Relaxed structures from a DFT study of H at the Σ17 (410)[001] symmetric tilt grain boundary in fcc Cu

They can include metastable forms and reference structures, such as a clean host or a free molecule. Learned potentials proposed many of the starting structures, and made any amorphous part.

A bicrystal and its third vector (Cu162H), relaxed in r2SCAN:
163
Lattice="5.3635 -7.3714 0.0001 5.3635 7.3714 0 0.0003 -0.0001 24.0184" pbc="T T T"
Cu 3.58 -4.216 -0.001
Cu 7.157 -4.217 -0.001
Cu 1.793 -2.366 -0.001
Cu 5.368 -2.367 -0.001
Cu 8.945 -2.367 -0.001
Cu 3.582 -0.562 -0.001
Cu 7.157 -0.563 -0.001
Cu 5.37 3.155 -0.001
Cu 5.367 6.81 -0.001
Cu 5.368 -5.793 1.154
Cu 3.582 1.578 1.154
Cu 7.156 1.577 1.154
Cu 1.793 -0.207 1.533
Cu 5.37 -0.208 1.535
Cu 8.943 -0.207 1.535
Cu 3.581 -2.046 1.855
Cu 7.157 -2.045 1.857
Cu 5.369 5.326 1.855
Cu 5.369 -3.66 2.198
Cu 3.581 3.711 2.198
Cu 7.156 3.71 2.201
Cu 1.793 2.005 2.741
Cu 5.369 2.005 2.742
Cu 8.944 2.005 2.742
Cu 5.369 -7.18 3.212
Cu 3.581 0.192 3.212
Cu 7.156 0.191 3.215
Cu 1.793 -1.552 3.622
Cu 5.368 -1.552 3.624
Cu 8.945 -1.552 3.624
Cu 3.581 -3.253 4.034
Cu 7.156 -3.253 4.034
Cu 5.368 4.118 4.034
Cu 5.368 -4.969 4.448
Cu 3.581 2.402 4.448
Cu 7.156 2.399 4.449
Cu 5.369 0.65 4.907
Cu 8.944 0.65 4.907
Cu 1.793 0.651 4.907
Cu 3.58 -1.1 5.365
Cu 7.156 -1.101 5.368
Cu 5.369 6.271 5.365
Cu 5.367 -2.828 5.795
Cu 3.582 4.544 5.794
Cu 7.156 4.542 5.791
Cu 3.578 -4.55 6.2
Cu 7.156 -4.547 6.2
Cu 5.372 2.821 6.2
Cu 5.367 -6.275 6.627
Cu 3.582 1.097 6.626
Cu 7.156 1.094 6.632
Cu 1.793 -0.653 7.083
Cu 5.366 -0.651 7.082
Cu 8.946 -0.651 7.081
Cu 3.574 -2.406 7.542
Cu 7.156 -2.404 7.542
Cu 5.375 4.965 7.541
Cu 5.36 -4.125 7.957
Cu 3.59 3.247 7.957
Cu 7.156 3.249 7.968
Cu 1.793 1.542 8.366
Cu 5.372 1.546 8.376
Cu 8.94 1.546 8.376
Cu 3.58 -0.195 8.781
Cu 7.156 -0.204 8.788
Cu 5.369 7.177 8.782
Cu 5.357 -2.006 9.24
Cu 8.956 -2.005 9.238
Cu 1.792 -2.004 9.254
Cu 7.156 -3.725 9.737
Cu 3.58 -3.711 9.809
Cu 5.369 3.66 9.809
Cu 5.365 -5.332 10.14
Cu 3.584 2.039 10.139
Cu 7.156 2.036 10.145
Cu 1.793 0.213 10.465
Cu 5.369 0.197 10.468
Cu 8.944 0.198 10.467
Cu 3.575 -1.57 10.849
Cu 7.158 -1.583 10.833
Cu 5.372 5.8 10.849
Cu 5.369 -6.803 12.008
Cu 5.283 -3.178 12.006
H 7.159 -2.901 12.008
Cu 3.58 0.569 12.008
Cu 7.157 0.557 12.008
Cu 5.379 2.349 12.008
Cu 8.934 2.349 12.009
Cu 1.793 2.358 12.008
Cu 3.666 4.193 12.019
Cu 7.156 4.211 12.002
Cu 3.574 -1.572 13.167
Cu 7.156 -1.583 13.183
Cu 5.378 5.801 13.168
Cu 5.369 0.197 13.549
Cu 8.945 0.197 13.548
Cu 1.793 0.214 13.552
Cu 5.365 -5.332 13.877
Cu 3.585 2.039 13.877
Cu 7.157 2.035 13.872
Cu 3.58 -3.712 14.208
Cu 5.371 3.66 14.208
Cu 7.157 -3.725 14.279
Cu 1.794 -2.004 14.765
Cu 5.357 -2.006 14.777
Cu 8.957 -2.006 14.776
Cu 3.581 -0.195 15.235
Cu 7.157 -0.204 15.229
Cu 5.369 7.177 15.235
Cu 5.373 1.545 15.641
Cu 8.941 1.545 15.641
Cu 1.793 1.542 15.651
Cu 7.157 3.249 16.048
Cu 5.36 -4.125 16.06
Cu 3.59 3.247 16.06
Cu 3.575 -2.407 16.476
Cu 7.157 -2.404 16.474
Cu 5.376 4.965 16.475
Cu 1.794 -0.652 16.934
Cu 5.367 -0.651 16.935
Cu 8.947 -0.652 16.934
Cu 5.367 -6.275 17.39
Cu 3.583 1.096 17.39
Cu 7.157 1.093 17.384
Cu 3.578 -4.55 17.816
Cu 7.157 -4.548 17.817
Cu 5.372 2.821 17.816
Cu 5.368 -2.828 18.222
Cu 3.583 4.544 18.222
Cu 7.157 4.542 18.225
Cu 7.157 -1.101 18.649
Cu 3.581 -1.1 18.651
Cu 5.37 6.271 18.651
Cu 5.369 0.649 19.109
Cu 8.945 0.649 19.109
Cu 1.794 0.651 19.109
Cu 5.369 -4.969 19.568
Cu 3.582 2.402 19.568
Cu 7.157 2.399 19.567
Cu 3.582 -3.253 19.982
Cu 7.157 -3.253 19.982
Cu 5.369 4.118 19.982
Cu 1.794 -1.552 20.394
Cu 5.369 -1.552 20.393
Cu 8.945 -1.552 20.393
Cu 5.369 -7.18 20.805
Cu 3.581 0.191 20.805
Cu 7.157 0.191 20.802
Cu 1.794 2.005 21.275
Cu 5.369 2.005 21.275
Cu 8.945 2.005 21.275
Cu 5.369 -3.66 21.818
Cu 3.581 3.711 21.818
Cu 7.157 3.71 21.815
Cu 3.581 -2.046 22.161
Cu 7.157 -2.045 22.16
Cu 5.369 5.326 22.161
Cu 1.794 -0.207 22.483
Cu 5.37 -0.208 22.482
Cu 8.944 -0.208 22.482
Cu 5.368 -5.794 22.863
Cu 3.583 1.578 22.863
Cu 7.157 1.576 22.863

A bicrystal and its third vector (Cu54H), relaxed in r2SCAN:
55
Lattice="3.5757 0 0 -1.7878 7.3714 -0.0012 0 -0.004 24.0813" pbc="T T T"
Cu 1.79 3.166 -0.002
Cu 0.002 5.013 -0.001
Cu 1.79 6.82 -0.001
Cu 0.002 1.587 1.153
Cu 0.002 7.173 1.536
Cu 1.79 5.335 1.855
Cu 0.002 3.719 2.203
Cu 1.79 2.015 2.739
Cu 0.002 0.2 3.214
Cu 0.002 5.828 3.625
Cu 1.79 4.125 4.034
Cu 0.002 2.406 4.449
Cu 1.79 0.657 4.907
Cu 1.79 6.275 5.365
Cu 0.002 4.544 5.792
Cu 1.79 2.821 6.203
Cu 0.002 1.093 6.633
Cu 0.002 6.723 7.075
Cu 1.79 4.962 7.536
Cu 0.002 3.239 7.963
Cu 1.79 1.535 8.378
Cu 1.79 7.164 8.791
Cu 0.002 5.37 9.228
Cu 1.79 3.648 9.756
Cu 0.002 2.033 10.159
Cu 1.79 0.198 10.479
Cu 1.79 5.802 10.849
Cu 0.002 0.564 12.038
Cu 1.79 2.314 12.039
H 1.79 4.536 12.022
Cu 0.002 4.134 12.147
Cu 1.79 5.803 13.227
Cu 1.79 0.189 13.599
Cu 0.002 2.019 13.927
Cu 1.79 3.639 14.319
Cu 0.002 5.358 14.843
Cu 1.79 7.156 15.29
Cu 1.79 1.524 15.704
Cu 0.002 3.23 16.118
Cu 1.79 4.953 16.543
Cu 0.002 6.71 17.003
Cu 0.002 1.083 17.447
Cu 1.79 2.812 17.876
Cu 0.002 4.536 18.288
Cu 1.79 6.266 18.715
Cu 1.79 0.647 19.171
Cu 0.002 2.397 19.63
Cu 1.79 4.117 20.045
Cu 0.002 5.819 20.454
Cu 0.002 0.192 20.865
Cu 1.79 2.005 21.338
Cu 0.002 3.711 21.876
Cu 1.79 5.327 22.224
Cu 0.002 7.164 22.543
Cu 0.002 1.579 22.926
